Relaxed point defects in KInGe4Se6S4 (C2)

Each is one defect in a periodic cell, named by the atoms that it adds and removes. Nearby atoms may have rearranged, and its site needn't be the most stable one. Unless it was free, the lattice is the bulk crystal's, which may come from another functional.

One S vacancy (Ge12In3K3S11Se18, charge -2), relaxed in r2SCAN+rVV10:
47
Lattice="-6.0064 7.8908 0.0101 -6.0064 -7.8908 0.0101 5.9775 0 17.2085" pbc="T T T"
K -5.778 0.164 0.171
Ge -10.246 1.168 0.462
Se -8.393 2.579 0.86
Ge -0.896 -1.538 1.327
S -2.536 0.296 1.404
Se -10.858 -0.271 2.212
Se -5.226 -2.848 2.319
In -2.918 -3.979 3.01
Se -7.417 -0.256 3.349
K -0.835 2.072 3.467
Se -1.082 -2.368 3.645
Ge -5.554 -1.464 4.158
S -3.755 -0.229 4.667
Se -3.706 -5.424 5.041
Ge -7.85 1.099 5.263
S -6.138 2.485 5.638
S -6.016 -2.787 5.895
Ge -4.454 1.163 6.272
Se -2.546 2.49 6.461
S -8.466 -0.23 6.941
Ge -6.632 -1.373 7.525
Se -5.106 5.189 7.856
Se -4.923 0.053 8.3
In -3.03 3.886 8.615
Se -1.122 0.088 8.917
Se -0.936 5.17 9.368
Ge 0.589 -1.335 9.69
S 2.422 -0.177 10.251
Se -3.509 2.49 10.762
Ge -1.582 1.19 10.956
S -0.007 -2.735 11.332
S 0.094 2.523 11.594
Ge 1.818 1.142 11.944
Se -2.316 -5.386 12.152
S -2.272 -0.192 12.571
Ge -0.457 -1.406 13.071
Se -4.967 -2.33 13.519
K -5.209 1.986 13.792
Se 1.404 -0.195 13.868
In -3.09 -3.897 14.152
Se -0.785 -2.807 14.89
Se 4.735 -0.268 15.062
Ge -5.236 -1.627 15.88
S -3.561 0.135 15.858
Se 2.403 2.727 16.354
Ge 4.202 1.253 16.767
S 0.003 -5.308 17.194

One S vacancy (Ge12In3K3S11Se18, charge -1, atomic moments summing to 0.7 μB), relaxed in r2SCAN+rVV10:
47
Lattice="-6.0064 7.8908 0.0101 -6.0064 -7.8908 0.0101 5.9775 0 17.2085" pbc="T T T"
K -5.851 0.063 0.071
Ge -10.229 1.247 0.441
Se -8.346 2.619 0.628
Ge -6.499 6.494 1.349
S -2.341 0.085 1.356
Se -5.035 -2.781 2.246
Se -10.711 -0.036 2.346
In -2.768 -3.991 2.849
Se -7.265 -0.215 3.288
K -0.896 2.315 3.413
Se -6.667 5.218 3.376
Ge -5.42 -1.441 4.112
S -3.61 -0.243 4.631
Se -3.53 -5.348 4.926
Ge -7.723 1.115 5.221
S -5.991 2.461 5.628
S -5.97 -2.793 5.798
Ge -4.327 1.114 6.267
Se -2.44 2.452 6.509
S -8.415 -0.21 6.873
Ge -6.605 -1.397 7.451
Se -5.119 5.184 7.908
Se -4.858 -0.032 8.251
In -3.026 3.883 8.612
Se -1.183 -0.013 8.97
Se -0.925 5.177 9.316
Ge 0.557 -1.382 9.77
S 2.368 -0.194 10.342
Se -3.612 2.453 10.713
Ge -1.717 1.127 10.957
S -0.075 -2.77 11.427
S -0.057 2.475 11.603
Ge 1.682 1.132 11.996
Se -2.496 -5.346 12.288
S -2.431 -0.226 12.598
Ge -0.616 -1.419 13.118
K -5.153 2.271 13.818
Se 0.661 5.248 13.784
Se 1.232 -0.191 13.929
In -3.25 -3.961 14.349
Se 4.654 -0.056 14.921
Se -0.981 -2.765 14.978
S -3.73 0.017 15.887
Ge 0.442 6.429 15.878
Se 2.343 2.701 16.607
Ge 4.197 1.288 16.788
S -0.014 -5.274 17.216

One Se vacancy (Ge12In3K3S12Se17, charge +2), loosely relaxed in r2SCAN+rVV10:
47
Lattice="-6.0064 7.8908 0.0101 -6.0064 -7.8908 0.0101 5.9775 0 17.2085" pbc="T T T"
S -5.946 -5.161 0.01
K -5.936 0.278 0.02
S -5.491 5.308 0.207
Se -8.269 2.868 0.684
S -1.944 0.185 1.495
Ge -0.812 -1.65 1.607
Se -5.118 -2.46 1.998
In -3.225 -3.901 2.941
Se -7.512 0.046 3.201
Se -6.86 5.051 3.533
Ge -5.649 -1.229 3.92
S -3.856 0.036 4.325
Se -3.741 -5.312 4.997
Ge -7.813 1.269 5.22
S -6.183 -2.696 5.493
S -6.141 2.637 5.745
Ge -4.391 1.282 6.106
K 0.195 0.306 6.412
Se -2.504 2.603 6.382
S -8.403 -0.077 6.901
Ge -6.599 -1.383 7.253
Se -4.7 -0.157 7.955
Se -5.252 5.171 8.079
In -3.063 3.875 8.591
Se -0.879 5.184 9.119
Se -1.425 -0.175 9.262
Ge 0.454 -1.427 9.973
S 2.264 -0.137 10.333
Se -3.621 2.61 10.796
K -6.181 0.202 10.993
Ge -1.74 1.286 11.097
S 0.006 2.632 11.461
S -0.026 -2.733 11.717
Ge 1.672 1.252 11.978
Se -2.41 -5.324 12.197
S -2.351 0.039 12.849
Ge -0.578 -1.253 13.276
Se 0.844 5.147 13.747
Se 1.278 0.038 13.985
In -2.952 -3.999 14.328
Se 4.747 -0.141 14.877
Se -1.053 -2.479 15.205
Ge -5.344 -1.317 15.545
S -3.485 -0.068 16.093
Se 2.529 2.581 16.58
Ge 4.399 1.249 16.719
Ge -4.068 1.76 17.074

One Se vacancy (Ge12In3K3S12Se17, charge -2), relaxed in r2SCAN+rVV10:
47
Lattice="-6.0064 7.8908 0.0101 -6.0064 -7.8908 0.0101 5.9775 0 17.2085" pbc="T T T"
K -6.047 0.214 0.049
S -6.053 5.231 0.099
Se -8.29 2.745 0.484
Ge -10.271 1.249 0.932
S -2.249 0.025 1.28
Ge -6.158 6.859 1.788
Se -5.138 -2.783 2.236
In -2.751 -3.901 2.626
Se -7.342 -0.207 3.261
Se -0.919 -2.465 3.638
Ge -5.479 -1.436 4.07
S -3.722 -0.13 4.623
Se -3.711 -5.445 4.654
Ge -7.838 1.196 5.106
K -0.137 0.107 5.516
S -6.143 2.585 5.565
S -6.006 -2.708 5.849
Ge -4.461 1.271 6.187
Se -2.561 2.628 6.388
S -8.477 -0.077 6.839
Ge -6.67 -1.274 7.413
Se -5.198 5.282 7.875
Se -4.962 0.149 8.223
In -3.081 3.946 8.561
Se -1.308 0.062 8.988
Se -1.03 5.336 9.307
Ge 0.484 -1.28 9.747
S 2.287 -0.039 10.23
Se -3.592 2.654 10.771
Ge -1.715 1.283 10.991
S -0.079 -2.671 11.38
S -0.024 2.629 11.509
K -5.828 0.292 11.936
Ge 1.682 1.257 11.956
Se -2.459 -5.27 12.174
S -2.37 -0.063 12.645
Ge -0.564 -1.352 13.135
Se -5.018 -2.506 13.736
Se 1.281 -0.065 13.875
In -3.012 -3.957 14.414
Se -0.733 -2.797 14.948
Se 4.778 -0.019 14.882
Ge -5.383 -1.295 15.743
S -3.622 -0.047 16.248
Se 2.361 2.573 16.469
Ge 4.341 1.341 16.829
S 0.045 -5.206 17.113

One Se vacancy (Ge12In3K3S12Se17, charge +1, atomic moments summing to 0.6 μB), loosely relaxed in r2SCAN+rVV10:
47
Lattice="-6.0064 7.8908 0.0101 -6.0064 -7.8908 0.0101 5.9775 0 17.2085" pbc="T T T"
K -5.812 0.089 0.07
Ge -10.324 1.383 0.056
S -6.088 -5.23 0.311
S -10.879 -0.927 0.52
Se -8.421 2.284 0.96
Ge -1.073 -1.647 1.143
S -2.358 0.155 1.478
Se -5.007 -2.641 2.182
In -3.041 -4.096 3.009
Se -6.723 5.021 3.129
Se -7.324 -0.125 3.318
Ge -5.501 -1.41 4.094
S -3.713 -0.14 4.574
Se -3.667 -5.442 5.108
Ge -7.749 1.136 5.297
S -6.009 -2.846 5.711
K -0.271 -0.146 5.703
S -6.083 2.533 5.786
Ge -4.357 1.2 6.248
Se -2.472 2.543 6.442
S -8.361 -0.237 6.944
Ge -6.543 -1.471 7.385
Se -5.069 5.247 7.974
Se -4.734 -0.154 8.155
In -3.001 3.831 8.641
Se -1.258 -0.083 9.06
Se -0.843 5.119 9.273
Ge 0.584 -1.332 9.842
S 2.295 0.076 10.269
Se -3.677 2.466 10.749
Ge -1.77 1.168 11.005
K -6.449 0.212 11.121
S 0.197 -2.715 11.547
S -0.175 2.617 11.582
Ge 1.624 1.366 11.968
Se -2.541 -5.102 12.159
S -2.364 -0.299 12.582
Ge -0.472 -1.34 13.164
Se 1.257 0.077 13.929
Se 0.755 5.239 14.036
In -2.97 -3.877 14.402
Se 4.553 -0.097 15.031
Se -0.842 -2.59 15.093
S -3.748 0.842 15.187
Ge -5.229 -0.814 15.415
Se 2.345 2.723 16.555
Ge 4.189 1.36 16.872

One Se vacancy (Ge12In3K3S12Se17, charge -1, atomic moments summing to 0.7 μB), relaxed in r2SCAN+rVV10:
47
Lattice="-6.0064 7.8908 0.0101 -6.0064 -7.8908 0.0101 5.9775 0 17.2085" pbc="T T T"
K -6.011 0.158 0.024
S -5.982 5.251 0.134
Se -8.359 2.586 0.673
Ge -10.339 1.102 0.819
S -2.233 0.023 1.274
Ge -0.191 -0.983 1.699
Se -5.035 -2.674 2.205
In -2.734 -3.845 2.736
Se -7.333 -0.16 3.245
Se -0.753 -2.403 3.58
Ge -5.48 -1.385 4.067
S -3.723 -0.084 4.603
Se -3.683 -5.38 4.713
Ge -7.823 1.211 5.121
S -6.143 2.608 5.584
K -0.13 0.133 5.708
S -6.009 -2.693 5.808
Ge -4.446 1.301 6.19
Se -2.554 2.658 6.39
S -8.478 -0.078 6.831
Ge -6.661 -1.27 7.393
Se -5.212 5.266 7.895
Se -4.948 0.148 8.202
In -3.074 3.959 8.574
Se -1.345 0.018 9.028
Se -1.009 5.343 9.29
Ge 0.473 -1.301 9.765
S 2.28 -0.061 10.231
Se -3.602 2.662 10.778
Ge -1.729 1.294 10.996
S -0.09 -2.676 11.421
S -0.018 2.628 11.474
K -5.845 0.234 11.842
Ge 1.682 1.258 11.933
Se -2.442 -5.288 12.166
S -2.364 -0.032 12.68
Ge -0.571 -1.326 13.133
Se -5.108 -2.598 13.716
Se 1.274 -0.047 13.867
In -3.024 -3.971 14.363
Se 4.734 -0.062 14.865
Se -0.844 -2.687 14.984
Ge -5.42 -1.336 15.668
S -3.647 -0.085 16.163
Se 2.398 2.6 16.483
Ge 4.334 1.318 16.788
S 0.083 -5.298 17.176

One In vacancy (Ge12In2K3S12Se18, charge -3), loosely relaxed in r2SCAN+rVV10:
47
Lattice="-6.0064 7.8908 0.0101 -6.0064 -7.8908 0.0101 5.9775 0 17.2085" pbc="T T T"
K -6.087 0.184 0.303
Ge -10.127 1.392 0.356
Se -8.32 2.694 0.443
S -2.297 -0.042 1.146
Ge -0.503 -1.337 1.763
Se -5.09 -2.562 2.168
Se -10.661 0.072 2.251
Se -7.362 0.044 3.489
Se -0.888 -2.532 3.606
Ge -5.512 -1.356 3.996
S -3.719 -0.068 4.626
Se -3.686 -5.195 5.213
Ge -7.896 1.389 5.371
K 0.119 0.201 5.455
S -6.031 -2.69 5.773
S -6.073 2.637 5.912
Ge -4.384 1.262 6.253
Se -2.448 2.585 6.5
S -8.336 -0.037 7.108
Ge -6.565 -1.33 7.419
Se -5.16 5.267 7.958
Se -4.734 -0.053 8.234
In -3.001 3.964 8.589
Se -1.239 0.038 8.991
Se -0.904 5.257 9.342
Ge 0.525 -1.299 9.806
S 2.341 -0.096 10.356
Se -3.59 2.642 10.791
Ge -1.727 1.265 10.96
S -0.046 -2.668 11.475
K -6.009 0.075 11.509
S -0.023 2.599 11.478
Ge 1.683 1.265 11.992
Se -2.453 -5.251 12.158
S -2.397 -0.076 12.612
Ge -0.588 -1.292 13.149
Se -5.158 -2.661 13.623
Se 1.191 0.032 13.951
In -3.042 -3.927 14.361
Se 4.682 -0.066 14.72
Se -0.896 -2.616 15.008
Ge -5.507 -1.356 15.555
S -3.731 -0.074 15.865
Se 2.408 2.584 16.439
Ge 4.338 1.261 16.699
S 0.027 -5.258 17.023
S -0.048 5.2 17.21

One In vacancy (Ge12In2K3S12Se18, charge -2, atomic moments summing to 0.6 μB), relaxed in r2SCAN+rVV10:
47
Lattice="-6.0064 7.8908 0.0101 -6.0064 -7.8908 0.0101 5.9775 0 17.2085" pbc="T T T"
S -5.956 -5.268 0.086
K -5.943 0.215 0.193
Ge -10.269 1.19 0.612
Se -8.393 2.355 0.928
S -2.567 0.004 0.973
Ge -0.882 -1.396 1.59
Se -4.39 -2.715 2.433
Se -5.024 7.691 2.42
Se -1.593 -2.708 3.324
Se -6.985 -0.244 3.337
Ge -5.115 -1.416 4.171
Se -3.601 -5.542 4.745
S -3.44 -0.01 4.798
Ge -7.748 1.178 5.129
K -0.04 0.241 5.566
S -6.061 2.618 5.635
S -5.599 -2.719 5.958
Ge -4.322 1.409 6.262
Se -2.426 2.785 6.481
S -8.274 -0.197 6.85
Ge -6.434 -1.286 7.432
Se -5.141 5.287 7.95
Se -4.818 0.232 8.285
In -2.947 4.074 8.643
Se -1.308 0.028 9.025
Se -0.84 5.373 9.377
Ge 0.507 -1.269 9.791
S 2.322 -0.039 10.282
Se -3.574 2.719 10.803
Ge -1.741 1.302 10.982
S -0.053 -2.627 11.471
K -5.992 0.198 11.513
S -0.023 2.625 11.469
Ge 1.682 1.286 11.96
Se -2.479 -5.201 12.152
S -2.389 -0.011 12.669
Ge -0.584 -1.259 13.153
Se -5.227 -2.549 13.589
Se 1.245 0.022 13.919
In -3.105 -3.833 14.304
Se 4.757 0.196 14.676
Se -0.927 -2.595 15.005
Ge 0.377 6.578 15.536
S -3.792 -0.22 16.118
Se 2.388 2.773 16.459
Ge 4.283 1.403 16.691
S -0.447 5.169 17.035

One interstitial S atom (Ge12In3K3S13Se18, charge -2), loosely relaxed in r2SCAN+rVV10:
49
Lattice="-6.0064 7.8908 0.0101 -6.0064 -7.8908 0.0101 5.9775 0 17.2085" pbc="T T T"
S -6.041 -5.415 0.06
K -6.053 0.009 0.321
Ge -10.294 1.136 0.461
Se -8.452 2.546 0.545
S -2.366 -0.27 1.103
Ge -6.525 6.436 1.624
Se -5.013 -2.758 2.138
Se -10.713 -0.156 2.399
In -2.925 -4.102 2.828
Se -7.18 0.054 3.362
Se -6.801 5.083 3.481
Ge -5.507 -1.314 3.927
S -3.562 -0.271 4.529
Se -3.629 -5.765 4.658
S -6.036 -2.725 5.66
S -5.832 2.646 5.671
Ge -4.25 1.127 6.093
Ge -7.952 2.162 6.336
Se -2.373 2.525 6.339
S -8.28 0.031 7.174
Ge -6.524 -1.333 7.3
K 0.681 2.407 7.709
S -2.52 -4.332 7.843
Se -5.164 5.067 7.976
Se -4.636 -0.115 8.082
In -2.939 3.879 8.468
Se -1.259 -0.159 9.006
Se -0.847 5.206 9.19
K -6.699 1.953 9.692
Ge 0.544 -1.469 9.819
S 2.333 -0.217 10.379
Se -3.515 2.588 10.699
Ge -1.744 1.113 10.95
S -0.017 2.462 11.426
S -0.053 -2.791 11.524
Ge 1.642 1.106 12.04
Se -2.506 -5.437 12.372
S -2.446 -0.193 12.616
Ge -0.665 -1.422 13.184
Se -5.142 -2.698 13.585
Se 1.11 -0.095 14.004
In -3.148 -4.034 14.477
Se 4.748 0 14.67
Se -0.967 -2.748 15.06
Ge -5.53 -1.391 15.467
S -3.713 -0.173 15.957
Se 2.366 2.477 16.593
Ge 4.272 1.122 16.706
S -0.071 5.094 17.092

One interstitial S atom (Ge12In3K3S13Se18, charge -1, atomic moments summing to 0.6 μB), relaxed in r2SCAN+rVV10:
49
Lattice="-6.0064 7.8908 0.0101 -6.0064 -7.8908 0.0101 5.9775 0 17.2085" pbc="T T T"
S -6.095 -5.396 0.063
Ge -10.366 1.13 0.403
Se -8.52 2.55 0.465
S -2.436 -0.203 1.16
Ge -0.615 -1.434 1.62
Se -5.189 -2.79 2.282
Se -10.751 -0.184 2.338
In -2.97 -4.07 2.708
Se -7.019 0.247 3.086
Se -0.935 -2.736 3.508
Ge -5.502 -1.24 4.022
Se -3.167 -6.104 4.367
S -3.533 -0.328 4.646
S -5.654 2.637 5.612
S -6.232 -2.573 5.692
Ge -4.128 1.123 6.21
Ge -7.769 2.203 6.253
Se -2.212 2.45 6.464
S -8.214 0.199 7.288
S -2.553 -4.123 7.442
Ge -6.514 -1.247 7.438
Se -5.059 5.076 7.953
K 0.841 2.293 8.145
Se -4.637 -0.031 8.218
In -2.872 3.847 8.548
Se -1.267 -0.245 9.03
Se -0.816 5.24 9.278
K -6.737 2.313 9.599
Ge 0.575 -1.506 9.821
S 2.328 -0.193 10.346
Se -3.504 2.542 10.743
Ge -1.765 1.022 10.977
S 0.018 -2.864 11.506
S -0.06 2.381 11.511
Ge 1.646 1.059 12.069
Se -2.533 -5.444 12.385
S -2.444 -0.304 12.634
Ge -0.649 -1.514 13.167
Se 0.757 5.182 13.588
Se 1.192 -0.265 13.966
In -3.236 -4.027 14.472
Se 4.667 0.031 14.701
Se -0.984 -2.845 15.028
Ge 0.376 6.495 15.463
S -3.789 -0.189 15.914
Se 2.283 2.514 16.614
Ge 4.187 1.162 16.729
S -0.186 5.106 17.113
K -0.144 -0.095 17.178

One interstitial Se atom (Ge12In3K3S12Se19, charge -2), relaxed in r2SCAN+rVV10:
49
Lattice="-6.0064 7.8908 0.0101 -6.0064 -7.8908 0.0101 5.9775 0 17.2085" pbc="T T T"
K -6.159 0.166 0.089
S -5.95 5.179 0.095
Ge -10.392 1.281 0.424
Se -8.53 2.672 0.544
S -2.273 -0.088 1.34
Ge -0.438 -1.327 1.772
Se -5.276 -2.645 2.172
Se -10.625 0.033 2.436
In -2.989 -3.82 2.729
Se -7.224 0.118 3.328
Se -0.816 -2.704 3.592
Ge -5.498 -1.305 4.056
S -3.632 -0.154 4.53
Se -3.95 5.849 4.834
Se -3.462 -5.154 4.984
Ge -7.6 1.385 5.312
S -6.136 -2.632 5.72
K 0.181 0.47 5.785
S -5.837 2.662 5.76
Ge -4.186 1.228 6.205
Se -2.257 2.484 6.411
S -8.19 0.209 7.11
Se -4.671 5.59 7.067
Ge -6.521 -1.247 7.429
Se -4.575 -0.116 8.129
In -3.062 4.062 8.374
Se -1.009 -0.316 9.049
Se -0.904 5.292 9.258
Ge 0.832 -1.769 9.867
Se -3.534 2.579 10.5
S 2.467 -0.244 10.623
Ge -1.68 1.131 10.765
S -0.009 2.527 11.318
K -6.168 0.139 11.419
S 0.001 -2.767 11.805
Ge 1.643 1.215 12.032
Se -2.509 -5.259 12.34
S -2.47 -0.042 12.533
Ge -0.716 -1.277 13.222
Se 0.723 5.156 13.72
Se 0.963 0.178 14.068
In -3.107 -3.956 14.479
Se 4.491 -0.186 14.865
Se -1.162 -2.429 15.226
Ge 0.41 6.52 15.567
S -3.845 -0.013 15.893
Se 2.312 2.547 16.62
Ge 4.197 1.193 16.784
S -0.132 -5.283 17.124

One interstitial Se atom (Ge12In3K3S12Se19, charge -1, atomic moments summing to 0.6 μB), loosely relaxed in r2SCAN+rVV10:
49
Lattice="-6.0064 7.8908 0.0101 -6.0064 -7.8908 0.0101 5.9775 0 17.2085" pbc="T T T"
K -6.02 0.216 0.139
S -6.083 5.276 0.073
Ge -10.401 1.326 0.425
Se -8.489 2.655 0.605
S -2.387 0.083 1.271
Ge -0.599 -1.209 1.708
Se -5.285 -2.761 2.183
Se -10.796 0.136 2.436
In -3.033 -3.92 2.765
Se -7.396 -0.104 3.33
Se -0.993 -2.551 3.556
Ge -5.578 -1.432 4.06
S -3.714 -0.279 4.473
Se -3.457 -5.172 5.024
Se -4.003 5.652 4.988
Ge -7.633 1.293 5.242
S -5.837 2.548 5.565
S -6.165 -2.75 5.757
K 0.311 0.427 5.991
Ge -4.224 1.114 6.142
Se -2.281 2.367 6.326
S -8.216 0.15 7.064
Se -4.737 5.379 7.164
Ge -6.536 -1.304 7.413
Se -4.617 -0.127 8.123
In -2.995 3.844 8.375
Se -0.931 -0.351 9.089
Se -0.979 5.264 9.243
Ge 0.961 -1.703 9.95
Se -3.53 2.446 10.491
S 2.561 -0.134 10.634
Ge -1.608 1.1 10.803
S -0.001 2.575 11.315
K -6.171 0.159 11.504
S 0.204 -2.739 11.88
Ge 1.709 1.337 12.034
Se -2.467 -5.096 12.271
S -2.377 -0.087 12.546
Ge -0.572 -1.228 13.257
Se 0.711 5.259 13.701
Se 1.052 0.292 14.079
In -3.076 -3.8 14.412
Se 4.502 -0.066 14.812
Se -1.099 -2.355 15.238
Ge -5.626 -1.282 15.565
S -3.813 -0.036 15.981
Se 2.335 2.72 16.554
Ge 4.184 1.326 16.714
S -0.085 -5.212 17.043

One interstitial K atom (Ge12In3K4S12Se18, charge +1), relaxed in r2SCAN+rVV10:
49
Lattice="-6.0064 7.8908 0.0101 -6.0064 -7.8908 0.0101 5.9775 0 17.2085" pbc="T T T"
S -5.984 5.139 0.111
Ge -10.298 1.248 0.481
Se -8.415 2.603 0.708
S -2.327 -0.044 1.263
Ge -0.536 -1.315 1.706
Se -5.167 -2.655 2.274
Se -10.706 -0.02 2.443
In -2.996 -3.939 2.839
Se -7.293 -0.087 3.329
Se -0.93 -2.58 3.609
Ge -5.455 -1.326 4.151
S -3.663 -0.063 4.654
Se -3.599 -5.246 5.034
Ge -7.746 1.261 5.2
K -0.136 0.246 5.562
S -6.056 2.651 5.663
S -5.965 -2.625 5.898
Ge -4.329 1.349 6.241
Se -2.453 2.721 6.386
S -8.386 0.02 6.954
Ge -6.57 -1.204 7.497
Se -5.091 5.278 7.865
Se -4.887 0.266 8.293
K -1.673 -4.885 8.635
In -2.934 3.99 8.598
Se -1.261 0.014 8.969
Se -0.904 5.396 9.38
Ge 0.559 -1.28 9.728
S 2.379 -0.083 10.236
Se -3.522 2.673 10.765
Ge -1.669 1.275 10.946
S -0.017 -2.694 11.357
S 0.06 2.601 11.408
K -5.661 0.076 11.895
Ge 1.726 1.221 11.929
Se -2.368 -5.355 12.181
S -2.321 -0.063 12.617
Ge -0.543 -1.359 13.076
Se 0.84 5.153 13.732
Se 1.285 -0.079 13.849
In -2.99 -3.997 14.346
Se 4.678 -0.151 14.861
Se -0.853 -2.674 14.955
Ge -5.484 -1.414 15.635
S -3.691 -0.118 16.028
Se 2.4 2.559 16.471
Ge 4.287 1.232 16.752
S -0.013 -5.294 17.183
K -0.022 0.082 17.2

One interstitial Ge atom (Ge13In3K3S12Se18, charge +2), loosely relaxed in r2SCAN+rVV10:
49
Lattice="-6.0064 7.8908 0.0101 -6.0064 -7.8908 0.0101 5.9775 0 17.2085" pbc="T T T"
S -5.905 -5.287 0.026
S -5.997 5.145 0.197
Ge -10.264 1.215 0.576
Se -8.361 2.54 0.842
S -2.325 0.018 1.333
Ge -0.581 -1.311 1.765
Se -5.249 -2.689 2.203
Se -10.795 0.017 2.582
In -3.049 -3.948 2.872
Se -7.506 -0.141 3.374
Se -1.046 -2.541 3.691
Ge -5.472 -1.264 3.985
S -3.783 0.044 4.545
Ge -8.638 -2.02 5.048
Se -3.756 -5.263 5.062
Ge -7.867 1.344 5.265
K -0.418 0.287 5.553
S -6.261 -2.617 5.702
S -6.208 2.671 5.809
Ge -4.457 1.366 6.23
Se -2.574 2.738 6.41
S -8.491 -0.251 6.81
Ge -6.544 -1.309 7.575
Se -4.919 5.397 7.731
Se -4.806 0.096 8.211
In -3.02 3.942 8.739
Se -1.293 0.075 8.92
Se -0.789 5.166 9.346
Ge 0.571 -1.198 9.614
S 2.335 0.098 10.046
Se -3.623 2.549 10.792
Ge -1.697 1.23 10.967
S 0.032 -2.692 11.168
S -0.052 2.623 11.509
Ge 1.724 1.306 11.831
K -5.949 0.14 11.874
Se -2.407 -5.253 12.125
S -2.294 -0.176 12.59
Ge -0.454 -1.419 12.942
Se 1.418 -0.161 13.662
Se -5.142 -2.689 13.807
In -2.953 -3.984 14.331
Se -0.726 -2.743 14.827
Se 4.706 -0.116 14.948
Ge -5.473 -1.409 15.709
S -3.637 -0.191 16.185
Se 2.465 2.643 16.521
K -0.08 0.2 16.667
Ge 4.32 1.284 16.816

One interstitial Ge atom (Ge13In3K3S12Se18, charge +1, atomic moments summing to 0.7 μB), loosely relaxed in r2SCAN+rVV10:
49
Lattice="-6.0064 7.8908 0.0101 -6.0064 -7.8908 0.0101 5.9775 0 17.2085" pbc="T T T"
S -6.018 -5.268 0.084
S -5.83 5.175 0.205
Ge -10.288 1.328 0.586
Se -8.425 2.717 0.772
S -2.315 -0.112 1.256
Ge -0.498 -1.305 1.777
Se -5.166 -2.462 2.135
Se -10.804 0.127 2.591
In -3.035 -3.791 2.866
Se -7.503 0.002 3.291
Se -0.917 -2.557 3.694
Ge -5.524 -1.163 4.002
S -3.874 0.222 4.471
Ge -8.689 -1.982 4.751
Se -3.811 -5.068 4.997
Ge -8.074 1.319 5.271
K -0.358 0.369 5.643
S -6.351 -2.497 5.652
S -6.412 2.48 6.179
Ge -4.491 1.312 6.345
Se -2.648 2.766 6.416
S -9.048 -0.339 6.462
Ge -6.661 -1.13 7.613
Se -5.009 5.251 7.838
Se -4.478 -0.211 8.144
In -2.965 3.933 8.764
Se -1.262 0.019 9.007
Se -0.746 5.146 9.309
Ge 0.58 -1.3 9.682
S 2.388 -0.043 10.094
Se -3.538 2.574 10.882
Ge -1.644 1.224 11.029
S 0.032 -2.76 11.272
S 0.067 2.569 11.502
K -5.873 -0.002 11.607
Ge 1.792 1.204 11.855
Se -2.335 -5.35 12.142
S -2.237 -0.165 12.679
Ge -0.43 -1.456 13.016
Se 1.456 -0.214 13.726
Se -5.037 -2.673 13.801
In -2.905 -4.056 14.329
Se -0.72 -2.774 14.905
Se 4.809 -0.112 14.885
Ge -5.38 -1.381 15.699
S -3.616 -0.061 16.187
Se 2.425 2.527 16.463
K -0.241 0.215 16.674
Ge 4.312 1.212 16.786

One interstitial In atom (Ge12In4K3S12Se18, charge +1), relaxed in r2SCAN+rVV10:
49
Lattice="-6.0064 7.8908 0.0101 -6.0064 -7.8908 0.0101 5.9775 0 17.2085" pbc="T T T"
S -5.984 5.145 0.133
Ge -10.343 1.27 0.457
Se -8.452 2.622 0.667
S -2.354 -0.038 1.268
Ge -0.553 -1.294 1.709
Se -5.182 -2.627 2.271
Se -10.743 0.03 2.441
In -3.006 -3.926 2.805
Se -7.293 -0.055 3.315
Se -0.959 -2.555 3.613
Ge -5.453 -1.289 4.141
S -3.666 0 4.629
Se -3.629 -5.227 4.997
Ge -7.794 1.274 5.179
K -0.168 0.276 5.597
S -6.103 2.681 5.678
S -5.918 -2.57 5.913
Ge -4.318 1.416 6.207
Se -2.457 2.804 6.356
S -8.402 0.044 6.95
Ge -6.574 -1.157 7.493
Se -5.127 5.257 7.826
Se -4.916 0.374 8.285
In -1.155 -5.122 8.522
In -2.92 4.06 8.59
Se -1.386 -0.043 8.936
Se -6.905 -2.428 9.397
Ge 0.437 -1.327 9.707
S 2.264 -0.129 10.162
Se -3.568 2.697 10.708
Ge -1.734 1.265 10.897
S -0.144 -2.73 11.335
S -0.004 2.59 11.335
Ge 1.66 1.203 11.85
K -5.717 0.204 12.003
Se -2.447 -5.364 12.125
S -2.385 -0.043 12.591
Ge -0.619 -1.364 13.04
Se 0.783 5.162 13.719
Se 1.234 -0.102 13.776
In -3.062 -4.044 14.294
Se -0.942 -2.682 14.915
Se 4.61 -0.185 14.874
Ge 0.483 6.469 15.623
S -3.739 -0.103 16.008
Se 2.344 2.535 16.442
Ge 4.241 1.229 16.744
S -0.064 -5.281 17.15
K -0.075 0.035 17.101

S in place of one K atom (Ge12In3K2S13Se18, charge +1), loosely relaxed in r2SCAN+rVV10:
48
Lattice="-6.0064 7.8908 0.0101 -6.0064 -7.8908 0.0101 5.9775 0 17.2085" pbc="T T T"
S -5.991 5.125 0.109
Ge -10.319 1.049 0.464
Se -8.361 2.484 0.93
S -2.272 0.002 1.181
S -6.713 1.17 1.638
Ge -0.557 -1.318 1.673
Se -5.036 -2.559 1.971
Se -10.807 0.034 2.53
In -3.045 -3.783 3.072
Se -7.542 -0.1 3.28
Se -0.87 -2.576 3.62
Ge -5.376 -1.261 3.853
S -3.763 0.185 4.237
Se -3.686 -5.222 5.12
Ge -7.784 1.373 5.344
S -6.119 -2.61 5.431
S -6.058 2.678 5.671
K -0.049 0.148 5.937
Ge -4.33 1.315 6.101
Se -2.46 2.651 6.336
S -8.41 -0.156 6.808
Ge -6.538 -1.349 7.254
Se -5.121 5.264 7.919
Se -4.695 -0.072 7.966
In -3.012 3.926 8.572
Se -6.763 -2.748 9.069
Se -1.346 -0.094 9.066
Ge 0.509 -1.351 9.828
S 2.327 -0.11 10.22
Se -3.601 2.613 10.703
Ge -1.703 1.287 10.973
S 0.04 2.621 11.311
S -0.009 -2.674 11.532
K -5.827 0.01 11.6
Ge 1.717 1.249 11.895
Se -2.373 -5.32 12.064
S -2.357 0.003 12.671
Ge -0.543 -1.244 13.171
Se 0.839 5.088 13.711
Se 1.229 0.128 13.907
In -2.908 -4.009 14.236
Se 4.806 -0.119 14.786
Se -0.969 -2.522 15.05
Ge -5.437 -1.467 15.589
S -3.55 -0.343 16.163
Se 2.523 2.619 16.439
Ge 4.361 1.26 16.656
S 0.181 -5.33 17.06
